Relaxed structures: Cmcm Ta3N5(001) on P21/m PbTi3O7(100)

2 cells of Ta3N5(001) on 1 of PbTi3O7(100), with [100] along [010]; the film is strained by +4.7% and −1.7% in the plane and −0.9% along its normal. The learned potential PET-MAD placed the film on the substrate, for up to three pairs of terminations. DFT then relaxed up to 6 Å on each side of the interface, with the rest of the substrate held and the rest of the film rigid, and the same atoms of each slab alone.

The interface (50 N, 42 O, 6 Pb, 30 Ta and 18 Ti atoms), relaxed in r2SCAN+rVV10:
146
Lattice="3.8079 0 0 0 10.7219 0 0 0 60.48" pbc="T T F"
Pb 2.676 4.617 7.679
O 1.058 6.358 8.024
O 0.904 3.631 8.681
O 0.967 9.135 9.117
O 2.85 0.628 9.243
Ti 2.87 9.646 9.486
Ti 0.983 7.157 9.572
O 2.878 7.548 9.938
Ti 0.921 3.531 10.505
O 2.834 3.2 10.649
O 0.952 5.494 10.563
O 0.935 1.581 11
Ti 2.84 1.295 11.141
O 2.861 9.925 11.324
O 0.963 7.807 11.871
Ti 2.865 8.136 12.186
O 0.942 3.971 12.53
Ti 0.963 5.779 12.503
O 2.862 6.202 12.52
O 2.846 1.447 13.002
O 2.856 8.655 13.863
Pb 0.952 0.259 14.106
Pb 2.856 3.487 14.197
O 0.952 5.813 14.439
O 0.952 2.308 15.235
O 0.952 8.257 15.822
Ti 2.856 8.668 15.801
O 2.856 10.488 15.777
Ti 0.952 6.254 16.154
O 2.856 6.673 16.476
O 0.952 4.526 16.977
Ti 0.952 2.537 17.075
O 2.856 2.223 17.239
O 0.952 0.587 17.581
Ti 2.856 0.273 17.745
O 2.856 9.005 17.843
O 0.952 6.858 18.344
Ti 2.856 7.278 18.666
O 0.952 3.043 19.043
Ti 0.952 4.864 19.018
O 2.856 5.274 18.998
O 2.856 0.502 19.584
O 2.856 7.719 20.381
Pb 0.952 10.045 20.623
Pb 2.856 2.55 20.714
O 0.952 4.876 20.957
O 0.958 1.415 21.781
O 2.864 9.597 22.221
O 0.95 7.308 22.316
Ti 2.855 7.787 22.328
Ti 0.949 5.395 22.671
O 2.852 5.711 22.963
Ti 0.963 1.61 23.553
O 0.951 3.606 23.764
O 2.869 1.449 23.874
O 0.972 10.509 24.093
O 2.853 8.127 24.225
Ti 2.879 10.085 24.325
O 0.937 6.087 24.93
Ti 2.838 6.547 25.317
Ti 0.937 4.117 25.587
O 2.839 4.617 25.79
O 2.902 10.113 26.033
O 0.914 2.665 26.575
O 2.821 7.346 26.837
Pb 1.175 10.356 27.537
N 2.773 1.734 28.645
Ta 0.868 2.491 28.64
N 0.925 7.131 28.793
Ta 2.831 7.685 28.822
N 0.877 4.261 29.118
N 2.812 9.576 29.125
Ta 2.814 0.497 30.416
N 0.895 1.237 30.408
Ta 0.916 5.773 30.391
N 2.822 6.519 30.509
N 0.916 4.26 31.825
N 2.823 9.648 31.808
N 2.808 1.684 32.234
N 0.914 7.051 32.272
Ta 0.906 2.385 32.428
Ta 2.818 7.74 32.435
Ta 0.912 5.179 33.618
Ta 2.816 10.54 33.618
N 0.911 0.504 33.769
N 2.815 5.864 33.769
N 0.909 3.288 34.227
N 2.813 8.649 34.227
N 2.815 0.976 35.563
Ta 0.912 1.677 35.566
N 0.911 6.337 35.563
Ta 2.816 7.038 35.566
N 0.91 3.288 36.898
N 2.814 8.649 36.898
N 0.911 0.502 37.356
N 2.815 5.863 37.356
Ta 0.911 5.176 37.498
Ta 2.815 10.537 37.498
Ta 0.91 2.396 38.717
Ta 2.814 7.757 38.717
N 2.814 1.708 38.853
N 0.91 7.069 38.853
N 0.913 4.287 39.315
N 2.817 9.648 39.315
Ta 2.813 0.536 40.646
N 0.91 1.238 40.649
Ta 0.909 5.897 40.646
N 2.814 6.598 40.649
N 0.909 4.284 41.984
N 2.813 9.645 41.984
N 2.814 1.706 42.45
N 0.911 7.067 42.45
Ta 0.909 2.396 42.591
Ta 2.813 7.757 42.591
Ta 0.912 5.179 43.795
Ta 2.816 10.54 43.795
N 0.911 0.504 43.946
N 2.815 5.864 43.946
N 0.909 3.288 44.404
N 2.813 8.649 44.404
N 2.815 0.976 45.74
Ta 0.912 1.677 45.743
N 0.911 6.337 45.74
Ta 2.816 7.038 45.743
N 0.91 3.288 47.075
N 2.814 8.649 47.075
N 0.911 0.502 47.534
N 2.815 5.863 47.534
Ta 0.911 5.176 47.675
Ta 2.815 10.537 47.675
Ta 0.91 2.371 48.865
Ta 2.814 7.732 48.865
N 2.813 1.688 49.081
N 0.909 7.049 49.081
N 0.913 4.262 49.459
N 2.817 9.623 49.459
N 0.911 1.102 50.877
N 2.815 6.463 50.877
Ta 2.816 0.305 50.998
Ta 0.912 5.666 50.998
N 0.911 4.052 52.057
N 2.815 9.413 52.057
Ta 0.91 2.248 52.481
Ta 2.814 7.609 52.481
N 2.813 1.628 52.795
N 0.909 6.989 52.795

The strained slab of Cmcm Ta3N5(001) alone (50 N and 30 Ta atoms), relaxed in r2SCAN+rVV10:
80
Lattice="3.8079 0 0 0 10.7219 0 0 0 38.4" pbc="T T F"
N 2.823 1.644 7.053
N 0.919 7.005 7.053
Ta 0.919 2.227 7.354
Ta 2.823 7.588 7.354
N 0.919 4.052 7.754
N 2.823 9.412 7.754
Ta 2.823 0.255 8.866
Ta 0.919 5.616 8.866
N 0.919 1.085 8.954
N 2.823 6.446 8.954
N 0.92 4.25 10.391
N 2.824 9.611 10.391
N 2.823 1.67 10.772
N 0.919 7.031 10.772
Ta 0.919 2.342 10.995
Ta 2.823 7.703 10.995
Ta 0.92 5.169 12.168
Ta 2.824 10.53 12.168
N 0.919 0.493 12.319
N 2.823 5.854 12.319
N 0.917 3.278 12.777
N 2.821 8.638 12.777
N 2.823 0.966 14.113
Ta 0.92 1.667 14.116
N 0.919 6.327 14.113
Ta 2.824 7.028 14.116
N 0.918 3.278 15.448
N 2.822 8.639 15.448
N 0.919 0.492 15.907
N 2.823 5.853 15.907
Ta 0.919 5.166 16.048
Ta 2.823 10.527 16.048
Ta 0.918 2.386 17.267
Ta 2.822 7.747 17.267
N 2.822 1.698 17.403
N 0.918 7.059 17.403
N 0.921 4.277 17.865
N 2.825 9.638 17.865
Ta 2.821 0.526 19.197
N 0.918 1.227 19.199
Ta 0.917 5.886 19.197
N 2.822 6.588 19.199
N 0.917 4.274 20.534
N 2.821 9.635 20.534
N 2.823 1.696 21
N 0.919 7.057 21
Ta 0.917 2.386 21.142
Ta 2.821 7.747 21.142
Ta 0.92 5.169 22.345
Ta 2.824 10.53 22.345
N 0.919 0.493 22.496
N 2.823 5.854 22.496
N 0.917 3.278 22.954
N 2.821 8.638 22.954
N 2.823 0.966 24.29
Ta 0.92 1.667 24.293
N 0.919 6.327 24.29
Ta 2.824 7.028 24.293
N 0.918 3.278 25.625
N 2.822 8.639 25.625
N 0.919 0.492 26.084
N 2.823 5.853 26.084
Ta 0.919 5.166 26.226
Ta 2.823 10.527 26.226
Ta 0.918 2.361 27.415
Ta 2.822 7.722 27.415
N 2.821 1.678 27.631
N 0.917 7.039 27.631
N 0.921 4.252 28.009
N 2.825 9.613 28.009
N 0.919 1.092 29.427
N 2.823 6.453 29.427
Ta 2.824 0.295 29.548
Ta 0.92 5.656 29.548
N 0.919 4.042 30.607
N 2.823 9.403 30.607
Ta 0.918 2.238 31.031
Ta 2.822 7.598 31.031
N 2.821 1.618 31.345
N 0.917 6.979 31.345
